Relaxed structures: I-42d AgInS2(101) on R-3c Al2O3(01-12)

2 cells of AgInS2(101) on 3 of Al2O3(01-12), with [1-1-1] along [20-2-1]; the film is strained by +2.3% and −4.4% in the plane and +1.8% along its normal. The learned potential PET-MAD placed the film on the substrate, for up to three pairs of terminations. DFT then relaxed up to 6 Å on each side of the interface, with the rest of the substrate held and the rest of the film rigid, and the same atoms of each slab alone.

The interface (20 Ag, 60 Al, 20 In, 90 O and 40 S atoms), relaxed in r2SCAN+rVV10:
230
Lattice="4.7491 5.1145 0 -9.4981 5.1145 0 0 0 56" pbc="T T F"
O -1.608 1.017 6.667
O -5.515 3.575 6.669
O -0.766 3.575 6.669
O -6.357 6.132 6.667
O -1.608 6.132 6.667
O -5.515 8.689 6.669
Al -0.135 0.123 7.076
Al -2.239 2.68 7.076
Al -4.884 5.237 7.076
Al -0.135 5.237 7.076
Al -6.988 7.795 7.076
Al -2.239 7.795 7.076
O 0.93 1.597 7.582
O -3.304 4.154 7.582
O 1.445 4.154 7.582
O -3.819 6.712 7.582
O 0.93 6.712 7.582
O -3.304 9.268 7.582
Al -4.731 3.032 8.358
Al 0.019 3.032 8.358
Al -7.141 5.589 8.357
Al -2.392 5.589 8.357
Al 2.357 5.589 8.357
Al -4.731 8.146 8.358
O -1.639 2.291 8.806
O -5.484 4.849 8.807
O -0.735 4.849 8.807
O 4.014 4.849 8.807
O -6.388 7.406 8.806
O -1.639 7.406 8.806
O -4.013 3.118 10.084
O 0.736 3.118 10.084
O -7.86 5.676 10.083
O -3.111 5.676 10.083
O 1.638 5.676 10.083
O -4.013 8.232 10.084
Al -2.373 2.348 10.469
Al -4.75 4.905 10.47
Al -0.001 4.905 10.47
Al -7.122 7.462 10.469
Al -2.373 7.463 10.469
Al -4.75 10.02 10.47
O -0.92 1.233 11.177
O -6.203 3.791 11.177
O -1.454 3.791 11.177
O 3.295 3.791 11.177
O -5.669 6.348 11.177
O -0.92 6.348 11.177
Al -4.749 2.676 11.885
Al 0 2.676 11.885
Al -7.124 5.233 11.885
Al -2.375 5.233 11.885
Al 2.375 5.233 11.885
Al -4.749 7.79 11.885
O -3.102 1.909 12.24
O 1.647 1.909 12.24
O -4.022 4.466 12.24
O 0.727 4.466 12.24
O -3.102 7.023 12.24
O -4.022 9.58 12.24
O -0.727 2.763 13.586
O -6.396 5.32 13.586
O -1.647 5.32 13.586
O 3.102 5.32 13.586
O -5.476 7.878 13.586
O -0.727 7.878 13.586
Al -2.374 1.996 13.941
Al -4.749 4.553 13.941
Al 0 4.553 13.941
Al -7.124 7.11 13.941
Al -2.374 7.11 13.941
Al -4.749 9.668 13.941
O -3.295 3.438 14.649
O 1.454 3.438 14.649
O -8.578 5.995 14.649
O -3.829 5.995 14.649
O 0.92 5.995 14.649
O -3.295 8.553 14.649
Al 0 2.323 15.357
Al -7.124 4.881 15.357
Al -2.374 4.881 15.357
Al 2.374 4.881 15.357
Al -4.749 7.438 15.357
Al 0 7.438 15.357
O -1.647 1.556 15.712
O -5.476 4.113 15.712
O -0.727 4.113 15.712
O -6.396 6.671 15.712
O -1.647 6.671 15.712
O -5.476 9.228 15.712
O -4.022 2.411 17.057
O 0.727 2.411 17.057
O -7.851 4.968 17.057
O -3.102 4.968 17.057
O 1.647 4.968 17.057
O -4.022 7.525 17.057
Al -2.375 1.643 17.413
Al -4.749 4.201 17.413
Al 0 4.201 17.413
Al -7.124 6.758 17.413
Al -2.374 6.758 17.413
Al -4.749 9.315 17.413
O -0.922 0.534 18.106
O -1.455 3.09 18.108
O -5.668 5.637 18.107
O -0.916 5.644 18.134
O -6.204 8.197 18.098
O -1.451 8.193 18.117
Al -0.005 1.974 18.816
Al -7.129 4.518 18.81
Al -2.369 4.529 18.843
Al 2.371 4.526 18.802
Al -4.74 7.07 18.823
Al -0.011 7.093 18.859
O -4.009 3.755 19.211
O 0.731 3.758 19.19
O -7.856 6.318 19.194
O -3.094 6.307 19.223
O 1.638 6.334 19.209
O -4.019 8.858 19.188
O 3.097 4.565 20.441
O -0.748 2.085 20.497
O -6.376 4.564 20.471
O -1.656 4.565 20.539
O -5.479 7.127 20.495
O -0.719 7.2 20.587
Al -2.42 1.327 20.93
Al -4.716 3.847 20.919
Al 0.005 3.858 20.893
Al -7.12 6.415 20.896
Al -4.79 8.903 20.891
Al -2.371 6.379 20.968
O -8.595 5.253 21.561
O 0.925 5.267 21.626
O 1.427 2.711 21.685
O -3.846 5.261 21.706
O -3.337 7.825 21.664
O -3.337 2.761 21.773
Al -7.128 4.185 22.107
Al -0.079 1.576 22.182
Al 2.474 4.24 22.163
Al -2.303 4.226 22.374
Al -4.862 6.752 22.366
O 3.16 5.887 22.518
Al -0.091 6.763 22.454
O -6.439 5.84 22.584
O -1.621 5.878 22.624
O -5.584 8.444 22.606
O -0.702 3.302 22.745
O -5.651 3.385 22.839
S 1.026 6.057 24.403
S -4.282 6.417 24.581
In -5.979 4.639 24.684
In -0.01 3.893 24.763
S -8.529 5.127 24.794
S -2.337 4.232 25.213
In -5.25 8.402 25.61
S 1.821 3.166 26.278
In -3.463 2.366 26.36
S -5.746 3.195 26.688
Ag 0.532 1.029 27.11
Ag -2.276 6.026 27.074
S -4.477 7.159 27.756
S -1.844 1.582 28.002
Ag 1.479 4.491 28.416
Ag -5.427 4.96 28.491
S -0.825 5.358 29.133
S -7.873 5.348 29.243
In -1.981 3.285 29.818
In -4.356 8.399 29.818
S -4.313 3.781 30.484
S 2.811 3.781 30.484
In 1.551 1.768 31.157
In -0.824 6.883 31.157
S -0.801 2.271 31.737
S -3.175 7.386 31.737
Ag -4.454 5.328 32.508
Ag 2.67 5.328 32.508
S -6.86 5.846 33.121
S 0.264 5.846 33.121
Ag -0.965 3.722 33.822
Ag -3.339 8.836 33.822
S -3.34 4.258 34.513
S 3.784 4.258 34.513
In -6.909 7.299 35.118
In 0.215 7.299 35.118
S 0.258 2.682 35.784
S -2.117 7.796 35.784
In -1.002 0.668 36.458
In -3.377 5.783 36.458
S -5.729 6.286 37.038
S 1.395 6.286 37.038
Ag -7.007 4.228 37.808
Ag 0.117 4.228 37.808
S -2.29 4.746 38.421
S -4.664 9.861 38.421
Ag -3.518 2.622 39.123
Ag -5.892 7.736 39.123
S 1.231 3.158 39.814
S -1.144 8.273 39.814
In 0.036 1.085 40.418
In -2.338 6.199 40.418
S -2.295 1.582 41.085
S -4.67 6.696 41.085
In -5.93 4.683 41.758
In 1.193 4.683 41.758
S -8.282 5.186 42.338
S -1.158 5.186 42.338
Ag -2.437 3.128 43.109
Ag -4.811 8.243 43.109
S -4.843 3.646 43.722
S 2.281 3.646 43.722
Ag 1.052 1.522 44.423
Ag -1.322 6.636 44.423
S -1.305 2.086 45.13
S -3.68 7.2 45.13
In -4.858 5.117 45.697
In 2.265 5.117 45.697
S -7.209 5.57 46.357
S -0.086 5.57 46.357
In -1.282 3.534 47.167
In -3.657 8.648 47.167
S -3.754 3.89 47.57
S 3.37 3.89 47.57
Ag 1.539 2.101 48.04
Ag -0.835 7.215 48.04
Ag -0.972 0.793 48.722
Ag -3.347 5.907 48.722
S -0.343 2.972 49.348
S -2.717 8.086 49.348

The strained slab of I-42d AgInS2(101) alone (20 Ag, 20 In and 40 S atoms), relaxed in r2SCAN+rVV10:
80
Lattice="4.7491 5.1145 0 -9.4981 5.1145 0 0 0 38.4" pbc="T T F"
S -5.296 6.299 6.543
S 1.823 6.303 6.541
S -8.993 4.901 7.457
S -1.87 4.903 7.455
In -6.603 4.716 7.741
In 0.521 4.718 7.74
In -2.98 2.878 8.286
In -5.352 7.989 8.286
S -5.348 3.154 9.107
S 1.775 3.153 9.102
Ag 0.395 1.009 9.656
Ag -1.976 6.119 9.656
S -1.901 1.868 10.316
S -4.273 6.982 10.317
Ag -5.497 4.857 10.987
Ag 1.63 4.851 10.983
S -7.87 5.35 11.732
S -0.745 5.347 11.733
In -1.959 3.288 12.329
In -4.334 8.403 12.329
S -4.291 3.785 12.995
S 2.833 3.785 12.995
In 1.572 1.772 13.668
In -0.802 6.886 13.668
S -0.779 2.275 14.249
S -3.154 7.389 14.249
Ag -4.432 5.332 15.019
Ag 2.691 5.332 15.019
S -6.838 5.85 15.632
S 0.285 5.85 15.632
Ag -0.943 3.725 16.333
Ag -3.317 8.84 16.333
S -3.318 4.261 17.024
S 3.806 4.261 17.024
In -6.887 7.303 17.629
In 0.236 7.303 17.629
S 0.28 2.685 18.296
S -2.095 7.8 18.296
In -0.981 0.672 18.969
In -3.355 5.786 18.969
S -5.707 6.289 19.549
S 1.417 6.289 19.549
Ag -6.985 4.232 20.32
Ag 0.138 4.232 20.32
S -2.268 4.75 20.932
S -4.643 9.864 20.932
Ag -3.496 2.625 21.634
Ag -5.871 7.74 21.634
S -5.871 3.162 22.325
S 1.252 3.162 22.325
In 0.058 1.089 22.93
In -2.317 6.203 22.93
S -2.274 1.585 23.596
S -4.648 6.7 23.596
In -5.909 4.686 24.269
In 1.215 4.686 24.269
S -8.26 5.19 24.849
S -1.136 5.19 24.849
Ag -2.415 3.132 25.62
Ag -4.79 8.246 25.62
S -4.821 3.65 26.233
S 2.303 3.65 26.233
Ag 1.074 1.526 26.934
Ag -1.3 6.64 26.934
S -1.284 2.089 27.641
S -3.658 7.204 27.641
In -4.837 5.12 28.208
In 2.287 5.12 28.208
S -7.188 5.574 28.869
S -0.064 5.574 28.869
In -1.26 3.537 29.679
In -3.635 8.652 29.679
S -3.732 3.894 30.081
S 3.392 3.894 30.081
Ag 1.561 2.104 30.551
Ag -0.813 7.219 30.551
Ag -0.951 0.796 31.234
Ag -3.325 5.911 31.234
S -0.321 2.975 31.859
S -2.695 8.09 31.859

The interface (20 Ag, 60 Al, 20 In, 90 O and 40 S atoms), relaxed in r2SCAN+rVV10:
230
Lattice="4.7491 5.1145 0 -9.4981 5.1145 0 0 0 56" pbc="T T F"
O -1.608 1.017 6.557
O -5.515 3.575 6.559
O -0.766 3.575 6.559
O -6.357 6.132 6.557
O -1.608 6.132 6.557
O -5.515 8.689 6.559
Al -0.135 0.123 6.966
Al -2.239 2.68 6.966
Al -4.884 5.237 6.966
Al -0.135 5.237 6.966
Al -6.988 7.795 6.966
Al -2.239 7.795 6.966
O 0.93 1.597 7.472
O -3.304 4.154 7.472
O 1.445 4.154 7.472
O -3.819 6.712 7.472
O 0.93 6.712 7.472
O -3.304 9.268 7.472
Al -4.731 3.032 8.248
Al 0.019 3.032 8.248
Al -7.141 5.589 8.247
Al -2.392 5.589 8.247
Al 2.357 5.589 8.247
Al -4.731 8.146 8.248
O -1.639 2.291 8.696
O -5.484 4.849 8.697
O -0.735 4.849 8.697
O 4.014 4.849 8.697
O -6.388 7.406 8.696
O -1.639 7.406 8.696
O -4.013 3.118 9.973
O 0.736 3.118 9.973
O -7.86 5.676 9.973
O -3.111 5.676 9.973
O 1.638 5.676 9.973
O -4.013 8.232 9.973
Al -2.373 2.348 10.359
Al -4.75 4.905 10.36
Al -0.001 4.905 10.36
Al -7.122 7.462 10.359
Al -2.373 7.463 10.359
Al -4.75 10.02 10.36
O -0.92 1.233 11.067
O -6.203 3.791 11.067
O -1.454 3.791 11.067
O 3.295 3.791 11.067
O -5.669 6.348 11.067
O -0.92 6.348 11.067
Al -4.749 2.676 11.775
Al 0 2.676 11.775
Al -7.124 5.233 11.775
Al -2.375 5.233 11.775
Al 2.375 5.233 11.775
Al -4.749 7.79 11.775
O -3.102 1.909 12.13
O 1.647 1.909 12.13
O -4.022 4.466 12.13
O 0.727 4.466 12.13
O -3.102 7.023 12.13
O -4.022 9.58 12.13
O -0.727 2.763 13.475
O -6.396 5.32 13.475
O -1.647 5.32 13.475
O 3.102 5.32 13.475
O -5.476 7.878 13.475
O -0.727 7.878 13.475
Al -2.374 1.996 13.831
Al -4.749 4.553 13.831
Al 0 4.553 13.831
Al -7.124 7.11 13.831
Al -2.374 7.11 13.831
Al -4.749 9.668 13.831
O -3.295 3.438 14.538
O 1.454 3.438 14.538
O -8.578 5.995 14.538
O -3.829 5.995 14.538
O 0.92 5.995 14.538
O -3.295 8.553 14.538
Al 0 2.323 15.246
Al -7.124 4.881 15.246
Al -2.374 4.881 15.246
Al 2.374 4.881 15.246
Al -4.749 7.438 15.246
Al 0 7.438 15.246
O -1.647 1.556 15.602
O -5.476 4.113 15.602
O -0.727 4.113 15.602
O -6.396 6.671 15.602
O -1.647 6.671 15.602
O -5.476 9.228 15.602
O -4.022 2.411 16.947
O 0.727 2.411 16.947
O -7.851 4.968 16.947
O -3.102 4.968 16.947
O 1.647 4.968 16.947
O -4.022 7.525 16.947
Al -2.375 1.643 17.302
Al -4.749 4.201 17.302
Al 0 4.201 17.302
Al -7.124 6.758 17.302
Al -2.374 6.758 17.302
Al -4.749 9.315 17.302
O -0.92 0.53 18.005
O -1.453 3.082 18.002
O -5.67 5.643 17.989
O -0.919 5.641 17.999
O -6.205 8.204 17.993
O -1.454 8.197 17.993
Al -0.011 1.975 18.73
Al -7.124 4.52 18.693
Al -2.38 4.521 18.708
Al 2.374 4.533 18.714
Al -4.745 7.081 18.695
Al 0.003 7.078 18.725
O -4.016 3.75 19.098
O 0.736 3.758 19.102
O -7.863 6.318 19.088
O -3.102 6.315 19.093
O 1.649 6.316 19.109
O -4.018 8.873 19.085
O -6.395 4.577 20.349
O -5.497 7.153 20.349
O -0.721 2.044 20.429
O -1.636 4.569 20.369
O 3.109 4.591 20.386
O -0.713 7.137 20.402
Al -2.395 1.299 20.846
Al -4.758 3.786 20.826
Al 0.019 3.848 20.823
Al -7.145 6.408 20.786
Al -2.349 6.402 20.805
Al -4.743 8.968 20.796
O -3.849 5.261 21.543
O -3.317 7.827 21.546
O -3.313 2.725 21.621
O 1.443 2.729 21.587
O -8.553 5.269 21.554
O 0.936 5.263 21.611
Al -7.03 4.189 22.048
Al -4.844 6.754 22.041
Al -2.306 4.21 22.072
Al 2.502 4.188 22.113
Al -0.048 1.637 22.219
Al -0.132 6.748 22.341
O -5.571 3.333 22.522
O -6.329 5.866 22.451
O -1.685 5.859 22.485
O 3.165 5.86 22.517
O -5.502 8.413 22.51
O -0.81 3.328 22.578
S 0.918 1.326 24.549
S 0.436 6.265 24.583
Ag -1.874 1.51 24.749
Ag -0.742 4.08 24.825
Ag -6.217 5.571 24.766
Ag -3.876 9.326 25.544
S -4.153 4.757 25.73
S 3.126 4.326 26.075
In -0.401 7.673 26.354
In 1.585 2.523 26.644
S -0.771 3.125 27.189
S -2.743 7.974 27.163
In -4.23 6.08 27.811
In 2.884 6.07 27.819
S 0.58 6.664 28.406
S -6.596 6.543 28.451
Ag -7.887 4.457 29.129
Ag -0.697 4.668 29.242
S -3.125 5.075 29.791
S 3.999 5.075 29.791
Ag -4.353 2.951 30.492
Ag -6.727 8.065 30.492
S 0.396 3.487 31.184
S -1.979 8.601 31.184
In -0.799 1.414 31.788
In -3.173 6.528 31.788
S -3.13 1.911 32.455
S -5.505 7.025 32.455
In -6.765 5.012 33.128
In 0.359 5.012 33.128
S -9.117 5.515 33.708
S -1.993 5.515 33.708
Ag -3.272 3.457 34.479
Ag -5.646 8.572 34.479
S -5.678 3.975 35.092
S 1.446 3.975 35.092
Ag 0.218 1.851 35.793
Ag -2.157 6.965 35.793
S -2.157 2.387 36.484
S -4.532 7.502 36.484
In -5.726 5.428 37.089
In 1.397 5.428 37.089
S -8.058 5.925 37.755
S -0.934 5.925 37.755
In -2.195 3.912 38.428
In -4.569 9.026 38.428
S -4.546 4.415 39.009
S 2.577 4.415 39.009
Ag 1.299 2.357 39.779
Ag -1.076 7.472 39.779
S -1.107 2.875 40.392
S -3.482 7.99 40.392
Ag -4.71 5.865 41.093
Ag 2.414 5.865 41.093
S -7.085 6.402 41.785
S 0.039 6.402 41.785
In -1.156 4.329 42.389
In -3.531 9.443 42.389
S -3.487 4.825 43.056
S 3.636 4.825 43.056
In -4.748 2.812 43.729
In 2.376 2.812 43.729
S 0.024 3.315 44.309
S -2.35 8.43 44.309
Ag -1.322 1.289 45.096
Ag -3.697 6.404 45.096
S -6.075 6.896 45.713
S 1.048 6.896 45.713
Ag -7.031 4.62 46.486
Ag 0.092 4.62 46.486
S -0.008 0.074 46.909
S -2.383 5.189 46.909
In -3.727 3.237 47.756
In -6.101 8.352 47.756
In -0.4 2.042 48.275
In -2.774 7.157 48.275
S -5.95 3.847 48.609
S 1.174 3.847 48.609
S -2.433 2.146 49.497
S -4.808 7.26 49.497

The strained slab of I-42d AgInS2(101) alone (20 Ag, 20 In and 40 S atoms), relaxed in r2SCAN+rVV10:
80
Lattice="4.7491 5.1145 0 -9.4981 5.1145 0 0 0 38.4" pbc="T T F"
S -7.908 6.468 6.55
S -0.788 6.469 6.551
Ag -5.836 5.519 7.161
Ag 1.286 5.524 7.16
Ag -1.364 4.518 7.924
Ag -3.742 9.635 7.926
S 3.14 4.523 8.249
S -3.982 4.521 8.252
In 1.774 2.456 8.716
In -0.602 7.569 8.718
S -0.502 2.983 9.62
S -2.879 8.098 9.623
In -4.196 6.081 10.182
In 2.927 6.08 10.181
S -6.537 6.637 10.711
S 0.587 6.635 10.713
Ag -7.822 4.66 11.601
Ag -0.698 4.657 11.6
S -3.131 5.021 12.144
S 3.993 5.021 12.144
Ag -4.359 2.896 12.845
Ag -6.733 8.011 12.845
S 0.39 3.432 13.536
S -1.985 8.547 13.536
In -0.805 1.359 14.141
In -3.179 6.474 14.141
S -3.136 1.856 14.807
S -5.511 6.971 14.807
In -6.771 4.957 15.481
In 0.353 4.957 15.481
S -9.123 5.46 16.061
S -1.999 5.46 16.061
Ag -3.277 3.403 16.831
Ag -5.652 8.517 16.831
S -5.684 3.921 17.444
S 1.44 3.921 17.444
Ag 0.212 1.796 18.146
Ag -2.163 6.911 18.146
S -2.163 2.333 18.837
S -4.538 7.447 18.837
In -5.732 5.374 19.442
In 1.391 5.374 19.442
S -8.064 5.871 20.108
S -0.94 5.871 20.108
In -2.201 3.857 20.781
In -4.575 8.972 20.781
S -4.552 4.361 21.361
S 2.571 4.361 21.361
Ag 1.293 2.303 22.132
Ag -1.082 7.417 22.132
S -1.113 2.821 22.745
S -3.488 7.935 22.745
Ag -4.716 5.811 23.446
Ag 2.408 5.811 23.446
S -7.091 6.347 24.137
S 0.033 6.347 24.137
In -1.162 4.274 24.742
In -3.537 9.389 24.742
S -3.494 4.771 25.408
S 3.63 4.771 25.408
In -4.754 2.757 26.082
In 2.37 2.757 26.082
S 0.018 3.261 26.662
S -2.356 8.375 26.662
Ag -1.328 1.235 27.448
Ag -3.703 6.349 27.448
S -6.081 6.842 28.066
S 1.042 6.842 28.066
Ag -7.037 4.565 28.839
Ag 0.086 4.565 28.839
S -0.014 0.019 29.262
S -2.389 5.134 29.262
In -3.733 3.183 30.109
In -6.107 8.297 30.109
In -0.406 1.988 30.627
In -2.78 7.103 30.627
S -5.956 3.792 30.962
S 1.168 3.792 30.962
S -2.439 2.091 31.85
S -4.814 7.206 31.85
